Relaxed structures from a DFT study of these cases:
- a Ga dangling bond (backed by three N) with added Cl near the interface of SiO2 on the polar faces of GaN
- a Ga dangling bond (backed by three N) near the interface of SiO2 on the polar faces of GaN

They can include metastable forms and reference structures, such as a clean host or a free molecule. Learned potentials proposed many of the starting structures, and made any amorphous part.

A periodic cell (ClGa79H5N75O73Si33, charge +2), relaxed in r2SCAN:
266
Lattice="11.4786 0 0 -0.4415 11.4701 0 0.483 -0.349 25.1699" pbc="T T T"
N 2.261 8.873 0.427
N 8.431 7.234 0.49
N 4.56 11.132 0.593
N 9.338 4.212 0.701
N 6.214 4.914 0.741
N 3.189 5.762 0.712
N 0.079 6.506 0.707
N 5.38 8.032 0.672
N 1.844 0.479 0.848
N 0.972 3.499 0.848
N 10.67 9.588 0.821
N 7.684 10.368 0.816
N 10.273 1.218 0.903
N 7.153 1.952 0.89
N 4.066 2.756 0.962
Ga 1.838 7.087 1.25
Ga 10.213 7.76 1.237
Ga 4.035 9.366 1.198
Ga 3.681 0.909 1.321
Ga 7.978 5.471 1.256
Ga 7.164 8.568 1.304
Ga 0.987 10.111 1.313
Ga 6.725 0.133 1.363
Ga 8.933 2.46 1.423
Ga 2.72 4.031 1.436
Ga 11.08 4.768 1.35
Ga 4.959 6.234 1.367
Ga 0.524 1.733 1.486
Ga 5.839 3.217 1.516
Ga 9.41 10.915 1.472
N 1.849 7.069 3.243
N 10.197 7.802 3.236
N 4.042 9.341 3.21
N 6.701 0.149 3.33
N 3.635 0.922 3.313
N 11.095 4.753 3.316
N 8.005 5.529 3.256
N 4.936 6.284 3.315
N 7.137 8.563 3.266
N 0.974 10.095 3.279
N 0.535 1.711 3.411
N 8.895 2.471 3.381
N 5.819 3.225 3.435
N 2.72 4.009 3.374
N 9.36 10.874 3.404
Ga 1.871 0.409 3.941
Ga 0.069 6.551 3.892
Ga 8.452 7.293 3.932
Ga 5.365 8.076 3.919
Ga 2.302 8.834 3.921
Ga 10.688 9.567 3.927
Ga 4.494 11.105 3.943
Ga 10.236 1.201 3.999
Ga 7.137 1.925 4.002
Ga 4.037 2.704 3.998
Ga 0.95 3.505 3.992
Ga 9.323 4.271 3.955
Ga 6.264 5.027 3.987
Ga 3.168 5.801 3.955
Ga 7.577 10.339 3.958
N 1.846 0.423 5.893
N 10.221 1.205 5.944
N 7.106 1.945 5.943
N 0.941 3.5 5.929
N 9.306 4.284 5.912
N 6.239 5.039 5.944
N 3.17 5.797 5.914
N 0.06 6.555 5.871
N 8.432 7.316 5.902
N 5.361 8.076 5.899
N 2.29 8.842 5.889
N 10.676 9.592 5.882
N 7.552 10.35 5.917
N 4.481 11.119 5.912
N 4.025 2.723 5.955
Ga 0.532 1.701 6.542
Ga 8.869 2.489 6.526
Ga 11.084 4.768 6.529
Ga 1.829 7.058 6.519
Ga 10.199 7.824 6.523
Ga 0.957 10.122 6.523
Ga 9.33 10.865 6.507
Ga 6.679 0.162 6.578
Ga 3.597 0.924 6.563
Ga 5.799 3.251 6.573
Ga 2.699 4.021 6.559
Ga 7.989 5.55 6.6
Ga 4.921 6.313 6.605
Ga 7.108 8.58 6.592
Ga 4.05 9.345 6.568
N 9.326 10.868 8.441
N 6.676 0.171 8.539
N 3.591 0.932 8.518
N 0.539 1.688 8.49
N 8.843 2.492 8.451
N 5.789 3.268 8.527
N 2.671 4.029 8.505
N 11.077 4.744 8.475
N 1.826 7.046 8.47
N 10.18 7.84 8.478
N 4.048 9.349 8.534
N 0.959 10.139 8.474
N 7.973 5.555 8.567
N 4.918 6.316 8.593
N 7.092 8.586 8.57
Ga 10.198 1.213 8.991
Ga 0.031 6.543 9.035
Ga 4.005 2.745 9.098
Ga 9.307 4.246 9.134
Ga 2.258 8.842 9.078
Ga 10.677 9.629 9.097
Ga 1.847 0.421 9.213
Ga 7.104 1.972 9.162
Ga 0.921 3.467 9.166
Ga 3.152 5.777 9.187
Ga 8.436 7.334 9.224
Ga 7.591 10.376 9.173
Ga 4.469 11.136 9.187
Ga 6.219 5.022 9.278
Ga 5.34 8.094 9.305
N 10.159 1.255 10.864
N 3.947 2.804 10.989
N 0.005 6.549 10.956
N 2.22 8.803 11
N 10.712 9.668 11.03
N 7.073 1.981 11.114
N 0.867 3.422 11.135
N 9.3 4.227 11.053
N 7.652 10.406 11.12
N 1.88 0.422 11.249
N 3.119 5.787 11.182
N 8.443 7.351 11.208
N 4.448 11.158 11.16
N 6.195 5.009 11.294
N 5.302 8.145 11.335
Ga 1.745 7.045 11.457
Ga 9.453 10.986 11.611
Ga 0.387 1.587 11.677
Ga 8.864 2.455 11.704
Ga 11.054 4.768 11.667
Ga 10.255 7.883 11.669
Ga 6.702 0.187 11.754
Ga 3.685 1.074 11.756
Ga 5.681 3.162 11.789
Ga 2.625 3.981 11.84
Ga 8.019 5.514 11.818
Ga 3.855 9.435 11.81
Ga 7.139 8.669 11.921
Ga 0.996 10.058 11.918
Ga 4.868 6.315 12.001
O 11.077 0.364 13.104
O 4.929 2.058 13.24
O 2.431 9.924 13.281
H 2.598 3.871 13.358
O 11.175 5.296 13.384
O 6.706 -0.119 13.504
O 9.079 2.02 13.451
O 8.499 5.302 13.526
Cl 11.333 8.424 13.582
O 7.351 8.943 13.703
O 4.874 6.213 13.812
Si 9.963 0.921 14.236
Si 9.887 5.323 14.351
Si 7.173 10.388 14.426
O 8.659 11.068 14.617
O 3.258 7.973 14.797
Si 5.055 2.426 14.856
O 6.212 3.586 14.904
Si 2.712 9.485 14.876
Si 4.021 6.573 15.139
O 3.864 10.546 15.147
O 3.584 2.913 15.321
O 9.978 4.04 15.303
O 2.846 5.455 15.342
O 9.877 6.642 15.31
O 10.734 1.549 15.502
O 5.526 1.235 15.832
O 1.018 3.469 15.77
O 6.373 10.351 15.837
Si 2.543 3.983 15.959
O 7.559 5.729 16.037
O 1.549 9.583 15.988
Si 10.964 3.055 16.093
Si 4.98 11.118 16.145
Si 6.931 4.221 16.228
Si 8.735 6.818 16.435
O 4.893 6.744 16.522
O 8.395 8.41 16.613
O 10.62 9.856 16.848
O 7.962 3.155 16.864
O 5.727 4.41 17.304
Si 0.661 9.574 17.359
O 2.77 4.058 17.53
Si 9.157 9.556 17.496
O 10.468 3.12 17.645
O 4.436 10.802 17.62
O 8.254 10.886 17.757
Si 5.402 5.905 17.852
O 9.28 6.369 17.893
Si 8.917 3.091 18.186
O 0.74 8.16 18.181
O 1.168 10.762 18.365
O 6.745 6.391 18.665
Si 2.879 4.86 18.909
O 4.19 5.82 18.909
O 8.685 1.728 18.997
O 9.502 9.049 19.003
Si 8.163 0.213 19.094
O 1.585 5.796 19.136
Si 8.267 5.917 19.081
Si 5.04 -0.201 19.16
O 8.476 4.308 19.177
O 6.583 0.202 19.301
O 4.173 1.15 19.392
Si 1.105 7.289 19.52
Si 1.341 -0.152 19.882
O 3.037 3.673 19.973
O 1.724 1.407 20.097
O 4.162 10.003 20.097
O 2.341 8.04 20.247
O 10.837 11.049 20.245
Si 3.191 2.103 20.271
Si 9.612 10.006 20.318
O 8.304 10.934 20.412
O 8.697 6.613 20.471
O 11.335 7.073 20.562
Si 2.931 9.37 20.947
O 1.78 10.505 20.968
Si 9.906 7.323 21.281
O 9.737 8.921 21.491
O 3.85 2.183 21.746
O 5.389 0.088 22.321
O 3.234 8.97 22.505
Si 4.788 1.487 22.823
O 9.728 6.743 22.828
O 5.732 8.968 23.389
O 4.9 4.472 23.502
O 1.094 7.649 23.49
O 9.72 2.23 23.634
O 5.994 2.273 23.589
O 8.354 4.441 23.618
O 11.068 4.553 23.551
O 2.303 5.051 23.559
O 6.981 6.575 23.635
O 1.105 1.229 23.739
O 7.764 -0.228 23.798
O 4.28 6.905 23.776
Si 2.237 8.722 23.772
O 8.334 8.651 23.765
Ga 5.583 10.699 23.774
O 9.9 10.676 23.82
Ga 0.729 5.903 23.905
Si 8.547 7.066 23.896
O 1.556 10.208 23.865
O 3.703 0.961 23.975
Si 9.768 3.773 24.04
Ga 6.599 4.06 23.957
Ga 10.834 0.917 24.087
Si 3.75 5.394 24.081
Si 5.733 7.564 24.063
Si 8.43 10.181 24.206
Si 2.269 0.278 24.254
H 7.617 1.573 25.033
H 1.465 3.101 24.993
H 11.103 9.362 24.973
H 4.634 2.449 25.118

A periodic cell (ClGa79H5N75O73Si33, charge +2), relaxed in r2SCAN:
266
Lattice="11.4786 0 0 -0.4415 11.4701 0 0.483 -0.349 25.1699" pbc="T T T"
N 2.28 8.851 0.432
N 8.438 7.205 0.509
N 4.572 11.111 0.602
N 9.356 4.185 0.699
N 6.228 4.887 0.744
N 3.203 5.736 0.711
N 0.095 6.482 0.705
N 5.389 8.012 0.679
N 1.861 0.458 0.847
N 0.985 3.47 0.846
N 10.684 9.561 0.825
N 7.698 10.353 0.841
N 10.29 1.189 0.903
N 7.17 1.927 0.894
N 4.08 2.724 0.96
Ga 10.229 7.734 1.244
Ga 4.048 9.345 1.208
Ga 3.691 0.881 1.336
Ga 11.098 4.743 1.35
Ga 7.993 5.438 1.262
Ga 1.854 7.064 1.252
Ga 7.175 8.548 1.315
Ga 1.002 10.088 1.312
Ga 6.736 0.112 1.377
Ga 8.952 2.433 1.426
Ga 2.735 4.001 1.429
Ga 4.973 6.209 1.366
Ga 0.539 1.705 1.492
Ga 5.852 3.188 1.514
Ga 9.43 10.89 1.484
N 1.869 7.043 3.245
N 10.221 7.772 3.241
N 4.061 9.314 3.216
N 6.721 0.118 3.341
N 3.649 0.888 3.325
N 11.117 4.722 3.316
N 8.028 5.494 3.256
N 4.956 6.255 3.311
N 7.159 8.534 3.276
N 0.992 10.067 3.279
N 0.554 1.676 3.417
N 8.92 2.434 3.384
N 5.837 3.19 3.432
N 2.737 3.977 3.366
N 9.387 10.842 3.413
Ga 3.186 5.768 3.944
Ga 0.091 6.52 3.896
Ga 8.478 7.259 3.93
Ga 5.385 8.047 3.917
Ga 2.32 8.811 3.925
Ga 10.713 9.536 3.938
Ga 1.884 0.373 3.957
Ga 10.259 1.165 4.015
Ga 7.16 1.895 4.001
Ga 4.053 2.675 3.995
Ga 0.971 3.471 3.989
Ga 9.346 4.235 3.954
Ga 6.285 4.993 3.975
Ga 7.606 10.312 3.964
Ga 4.514 11.076 3.952
N 1.861 0.376 5.915
N 7.133 1.909 5.941
N 0.964 3.457 5.925
N 9.333 4.238 5.909
N 6.264 4.996 5.927
N 3.193 5.757 5.897
N 0.09 6.517 5.877
N 8.467 7.273 5.898
N 5.388 8.044 5.895
N 2.314 8.821 5.894
N 10.711 9.552 5.896
N 7.597 10.318 5.923
N 4.509 11.084 5.92
N 10.25 1.156 5.963
N 4.04 2.687 5.95
Ga 8.899 2.443 6.527
Ga 11.11 4.723 6.519
Ga 1.869 7.032 6.502
Ga 10.231 7.788 6.53
Ga 9.376 10.814 6.54
Ga 6.715 0.123 6.568
Ga 3.616 0.888 6.557
Ga 0.557 1.667 6.558
Ga 5.818 3.21 6.556
Ga 2.715 3.988 6.557
Ga 8.013 5.505 6.582
Ga 4.945 6.269 6.573
Ga 7.147 8.544 6.567
Ga 4.076 9.309 6.569
Ga 0.977 10.078 6.567
N 1.888 7.031 8.441
N 6.722 0.126 8.528
N 3.608 0.892 8.511
N 0.567 1.658 8.515
N 8.876 2.436 8.454
N 5.802 3.216 8.506
N 2.682 3.999 8.506
N 11.098 4.697 8.467
N 7.987 5.501 8.546
N 4.947 6.266 8.544
N 10.217 7.792 8.491
N 7.151 8.549 8.533
N 4.088 9.309 8.548
N 0.976 10.086 8.547
N 9.395 10.797 8.492
Ga 10.23 1.159 9.01
Ga 0.108 6.502 8.975
Ga 7.125 1.934 9.138
Ga 4.014 2.711 9.083
Ga 9.321 4.2 9.108
Ga 2.299 8.796 9.123
Ga 4.508 11.121 9.142
Ga 1.871 0.391 9.229
Ga 0.938 3.44 9.184
Ga 6.223 4.969 9.241
Ga 3.182 5.754 9.18
Ga 8.461 7.274 9.192
Ga 5.418 8.023 9.219
Ga 10.712 9.538 9.207
Ga 7.636 10.331 9.17
N 0.148 6.501 10.85
N 10.189 1.173 10.884
N 3.941 2.755 10.971
N 9.286 4.186 11.042
N 7.08 1.945 11.086
N 3.18 5.76 11.133
N 2.322 8.794 11.082
N 7.702 10.358 11.115
N 4.492 11.141 11.132
N 0.854 3.418 11.209
N 6.164 4.944 11.246
N 8.447 7.262 11.166
N 5.436 8.053 11.242
N 1.891 0.408 11.264
N 10.758 9.48 11.264
Ga 4.075 9.339 11.524
Ga 11.033 4.803 11.568
Ga 1.832 7.01 11.627
Ga 6.76 0.151 11.719
Ga 0.388 1.556 11.718
Ga 8.878 2.397 11.667
Ga 10.278 7.604 11.657
Ga 9.496 10.905 11.683
Ga 3.704 1.039 11.767
Ga 5.68 3.11 11.756
Ga 2.666 3.98 11.827
Ga 7.963 5.441 11.764
Ga 7.226 8.622 11.905
Ga 1.062 10.057 11.932
Ga 4.894 6.268 11.976
O 10.422 5.985 12.965
O 10.993 0.344 13.162
O 4.878 2.046 13.232
O 8.972 2.008 13.431
H 2.683 3.941 13.352
O 6.677 -0.146 13.465
O 8.088 5.263 13.56
O 1.713 9.926 13.608
Cl 1.183 6.942 13.739
O 7.422 8.954 13.687
O 4.859 6.376 13.794
Si 9.871 0.953 14.253
Si 9.503 5.545 14.261
Si 7.12 10.379 14.421
O 8.56 11.131 14.728
Si 4.984 2.435 14.844
O 6.078 3.652 14.887
O 10.121 4.241 14.942
O 3.314 8.14 14.896
Si 2.496 9.559 14.96
O 3.641 10.698 15.051
Si 4.06 6.705 15.163
O 9.617 6.829 15.236
O 10.664 1.709 15.438
O 3.526 2.912 15.357
O 2.978 5.51 15.435
O 1.009 3.616 15.653
O 5.507 1.243 15.791
O 6.19 10.28 15.752
Si 10.937 3.241 15.922
Si 2.543 4.043 15.974
O 7.44 5.814 16.043
Si 4.838 11.125 16.055
Si 6.809 4.3 16.189
O 1.555 9.537 16.255
O 4.932 6.867 16.549
Si 8.562 6.952 16.454
O 7.923 3.269 16.73
O 8.232 8.529 16.663
O 10.541 9.876 16.868
O 5.645 4.47 17.308
O 10.392 3.376 17.453
Si 0.544 9.589 17.5
Si 9.064 9.652 17.511
O 2.623 4.078 17.564
O 4.333 10.827 17.555
O 8.157 10.979 17.709
Si 5.338 5.97 17.87
O 9.182 6.479 17.868
Si 8.873 3.205 18.057
O 0.576 8.17 18.3
O 0.993 10.792 18.507
O 6.671 6.439 18.703
O 8.671 1.825 18.849
Si 2.793 4.888 18.936
O 4.092 5.866 18.883
Si 8.083 0.333 19.027
O 9.414 9.181 19.028
Si 4.959 -0.146 19.085
O 8.415 4.37 19.094
Si 8.206 5.978 19.072
O 6.494 0.326 19.207
O 1.51 5.823 19.231
O 4.057 1.183 19.325
Si 1.04 7.323 19.608
Si 1.252 -0.112 20.026
O 2.994 3.701 19.996
O 4.11 10.069 20.058
O 1.66 1.446 20.209
Si 3.144 2.127 20.285
O 2.304 8.095 20.257
Si 9.492 10.1 20.371
O 8.217 11.085 20.369
O 8.661 6.628 20.469
O 10.763 11.089 20.458
O 11.287 7.151 20.67
Si 2.916 9.419 20.955
O 1.761 10.547 21.052
Si 9.824 7.374 21.313
O 9.539 8.959 21.502
O 3.897 2.18 21.715
O 5.407 0.069 22.321
O 3.254 8.98 22.498
Si 4.803 1.471 22.811
O 9.692 6.757 22.841
O 5.726 8.95 23.395
O 4.915 4.463 23.496
O 11.064 4.557 23.54
O 1.13 7.624 23.484
O 9.742 2.212 23.628
O 6.004 2.256 23.588
O 8.363 4.421 23.622
O 2.314 5.016 23.56
O 6.97 6.548 23.649
O 1.112 1.196 23.734
O 7.771 -0.247 23.812
O 4.272 6.892 23.781
O 8.302 8.628 23.823
Si 2.267 8.702 23.772
O 9.9 10.646 23.828
Ga 5.588 10.683 23.784
Ga 0.747 5.884 23.904
Si 8.529 7.044 23.929
O 1.569 10.179 23.881
O 3.705 0.949 23.952
Si 9.781 3.755 24.039
Ga 6.608 4.039 23.96
Ga 10.843 0.888 24.088
Si 3.759 5.372 24.081
Si 5.729 7.547 24.072
Si 8.431 10.162 24.234
Si 2.281 0.254 24.252
H 7.634 1.543 25.037
H 1.476 3.068 24.991
H 11.115 9.336 24.977
H 4.649 2.406 25.115

A periodic cell (ClGa79H5N75O73Si33, charge +3, net moment 1 μB), relaxed in r2SCAN:
266
Lattice="11.4786 0 0 -0.4415 11.4701 0 0.483 -0.349 25.1699" pbc="T T T"
N 2.294 8.85 0.42
N 8.464 7.223 0.526
N 4.58 11.122 0.592
N 9.38 4.201 0.71
N 3.232 5.736 0.725
N 0.121 6.479 0.706
N 5.399 8.029 0.677
N 1.861 0.452 0.846
N 6.272 4.957 0.782
N 10.693 9.565 0.834
N 7.704 10.364 0.842
N 10.293 1.191 0.903
N 7.183 1.952 0.873
N 4.099 2.732 0.917
N 1.003 3.468 0.852
Ga 4.053 9.363 1.214
Ga 3.695 0.892 1.324
Ga 8.05 5.463 1.32
Ga 1.874 7.068 1.258
Ga 10.262 7.739 1.258
Ga 7.19 8.566 1.331
Ga 1.012 10.083 1.324
Ga 6.746 0.135 1.37
Ga 8.966 2.443 1.433
Ga 2.752 3.996 1.439
Ga 11.127 4.745 1.369
Ga 4.981 6.246 1.413
Ga 0.542 1.705 1.496
Ga 5.868 3.217 1.475
Ga 9.438 10.894 1.492
N 1.887 7.052 3.248
N 10.242 7.78 3.25
N 4.075 9.327 3.215
N 6.733 0.135 3.331
N 3.662 0.903 3.31
N 11.138 4.731 3.328
N 8.053 5.508 3.285
N 4.97 6.272 3.336
N 7.173 8.545 3.283
N 1.009 10.073 3.285
N 0.567 1.684 3.418
N 8.935 2.448 3.386
N 5.852 3.21 3.4
N 2.756 3.985 3.368
N 9.4 10.851 3.418
Ga 0.111 6.529 3.91
Ga 8.497 7.278 3.947
Ga 5.398 8.067 3.935
Ga 2.335 8.82 3.933
Ga 10.728 9.547 3.946
Ga 4.526 11.092 3.948
Ga 1.9 0.384 3.957
Ga 10.271 1.175 4.019
Ga 7.169 1.914 3.994
Ga 4.076 2.685 3.991
Ga 0.99 3.476 3.998
Ga 9.37 4.243 3.971
Ga 6.3 5.002 3.983
Ga 3.198 5.776 3.958
Ga 7.616 10.329 3.966
N 1.877 0.388 5.914
N 7.147 1.924 5.934
N 4.059 2.699 5.945
N 0.981 3.468 5.931
N 9.352 4.25 5.92
N 6.28 5.007 5.931
N 3.206 5.768 5.906
N 0.108 6.529 5.888
N 8.483 7.288 5.909
N 5.402 8.058 5.905
N 2.33 8.831 5.9
N 10.726 9.564 5.902
N 7.609 10.332 5.923
N 4.522 11.097 5.916
N 10.264 1.17 5.966
Ga 8.911 2.455 6.533
Ga 11.128 4.735 6.532
Ga 1.885 7.045 6.517
Ga 10.247 7.802 6.538
Ga 9.387 10.828 6.542
Ga 6.727 0.139 6.568
Ga 3.631 0.902 6.557
Ga 0.572 1.677 6.563
Ga 5.834 3.221 6.561
Ga 2.733 3.998 6.562
Ga 8.029 5.517 6.589
Ga 4.96 6.28 6.58
Ga 7.161 8.56 6.574
Ga 4.089 9.324 6.577
Ga 0.994 10.091 6.571
N 6.736 0.14 8.527
N 3.623 0.906 8.51
N 0.582 1.669 8.517
N 8.889 2.449 8.459
N 5.819 3.227 8.508
N 2.699 4.011 8.51
N 11.116 4.711 8.48
N 1.902 7.044 8.457
N 10.234 7.805 8.497
N 7.164 8.562 8.538
N 9.406 10.814 8.491
N 8.003 5.51 8.552
N 4.961 6.275 8.551
N 4.101 9.321 8.555
N 0.994 10.1 8.551
Ga 10.245 1.174 9.016
Ga 0.121 6.516 8.985
Ga 7.139 1.944 9.145
Ga 4.031 2.723 9.085
Ga 9.338 4.211 9.116
Ga 2.314 8.81 9.135
Ga 4.522 11.135 9.143
Ga 1.888 0.406 9.234
Ga 0.958 3.449 9.189
Ga 6.239 4.978 9.245
Ga 3.197 5.763 9.19
Ga 8.475 7.285 9.188
Ga 5.432 8.033 9.222
Ga 10.725 9.559 9.198
Ga 7.648 10.345 9.173
N 10.203 1.191 10.889
N 0.156 6.516 10.868
N 3.959 2.768 10.97
N 7.096 1.954 11.092
N 9.31 4.199 11.052
N 3.188 5.771 11.149
N 2.336 8.805 11.107
N 7.713 10.368 11.117
N 4.504 11.152 11.128
N 0.876 3.425 11.211
N 8.464 7.271 11.168
N 5.45 8.058 11.242
N 10.768 9.506 11.245
N 1.907 0.421 11.273
N 6.183 4.953 11.251
Ga 4.099 9.351 11.524
Ga 11.056 4.801 11.568
Ga 1.842 7.02 11.625
Ga 10.284 7.646 11.615
Ga 6.771 0.16 11.725
Ga 0.401 1.566 11.725
Ga 8.89 2.409 11.679
Ga 9.502 10.923 11.685
Ga 3.723 1.052 11.772
Ga 5.694 3.117 11.758
Ga 2.684 3.981 11.832
Ga 7.981 5.45 11.759
Ga 7.236 8.629 11.903
Ga 1.063 10.077 11.931
Ga 4.911 6.275 11.978
O 10.517 5.969 13.028
O 10.99 0.344 13.166
O 4.875 2.032 13.225
O 8.967 1.998 13.44
H 2.693 3.938 13.356
O 6.663 -0.179 13.461
O 8.146 5.283 13.548
O 1.606 9.889 13.635
O 7.431 8.933 13.686
O 4.867 6.369 13.796
Cl 1.092 6.908 13.781
Si 9.862 0.938 14.261
Si 9.535 5.529 14.3
Si 7.116 10.354 14.42
O 8.55 11.115 14.724
Si 4.974 2.404 14.842
O 3.188 8.049 14.822
O 6.073 3.618 14.889
Si 2.443 9.517 14.947
O 10.11 4.211 14.978
O 3.64 10.601 15.008
Si 4.031 6.667 15.146
O 9.635 6.81 15.276
O 3.516 2.873 15.362
O 2.962 5.461 15.395
O 10.644 1.677 15.463
O 0.995 3.571 15.662
O 6.179 10.242 15.746
O 5.473 1.188 15.767
Si 10.924 3.204 15.953
Si 2.529 4.006 15.968
O 7.429 5.797 16.034
Si 4.813 11.069 16.028
Si 6.793 4.285 16.191
O 1.544 9.505 16.267
O 4.881 6.867 16.539
Si 8.546 6.932 16.467
O 7.901 3.257 16.745
O 8.197 8.504 16.662
O 10.506 9.838 16.846
O 5.615 4.472 17.291
O 10.374 3.349 17.48
Si 0.501 9.544 17.485
Si 9.03 9.633 17.5
O 4.286 10.781 17.524
O 2.605 4.082 17.555
O 8.128 10.964 17.696
Si 5.31 5.97 17.859
O 9.156 6.464 17.888
Si 8.849 3.188 18.073
O 0.535 8.12 18.272
O 0.939 10.735 18.505
O 6.644 6.43 18.698
O 8.637 1.805 18.858
Si 2.773 4.89 18.928
O 4.071 5.867 18.881
Si 4.909 -0.153 19.041
Si 8.036 0.317 19.009
O 9.382 9.165 19.018
O 8.385 4.354 19.109
Si 8.175 5.961 19.084
O 6.443 0.324 19.161
O 1.493 5.818 19.249
O 3.999 1.178 19.258
Si 1.006 7.316 19.6
Si 1.181 -0.128 19.998
O 2.97 3.691 19.978
O 1.557 1.446 20.081
O 4.065 10.097 20.061
Si 3.042 2.102 20.189
O 2.248 8.125 20.254
Si 9.432 10.084 20.361
O 8.149 11.056 20.354
O 8.626 6.601 20.493
O 10.704 11.072 20.459
O 11.253 7.155 20.66
Si 2.864 9.445 20.948
O 1.722 10.592 21.051
Si 9.796 7.371 21.306
O 9.476 8.948 21.499
O 3.689 2.061 21.673
O 5.477 0.093 22.298
O 3.225 9.016 22.497
Si 4.651 1.39 22.715
O 9.719 6.779 22.852
O 5.859 2.291 23.397
O 5.696 8.941 23.374
O 11.126 4.521 23.54
O 1.168 7.572 23.464
O 4.973 4.34 23.581
O 8.46 4.49 23.596
O 2.365 4.946 23.575
O 1.092 1.187 23.734
O 9.724 2.217 23.655
O 6.988 6.514 23.678
O 4.346 6.8 23.737
O 7.761 -0.251 23.815
O 8.246 8.617 23.835
Si 2.246 8.7 23.768
O 9.889 10.632 23.822
Ga 5.582 10.676 23.789
O 3.678 0.842 23.921
Ga 0.802 5.846 23.91
O 1.487 10.143 23.893
Ga 6.721 4.475 24.011
Si 8.58 7.054 23.956
Ga 10.822 0.879 24.09
Si 9.832 3.758 24.057
Si 3.796 5.314 24.111
Si 5.731 7.559 24.084
Si 8.422 10.159 24.239
Si 2.23 0.214 24.257
H 7.689 1.569 25.017
H 1.49 3.07 24.997
H 11.128 9.342 24.988
H 4.648 2.425 25.072
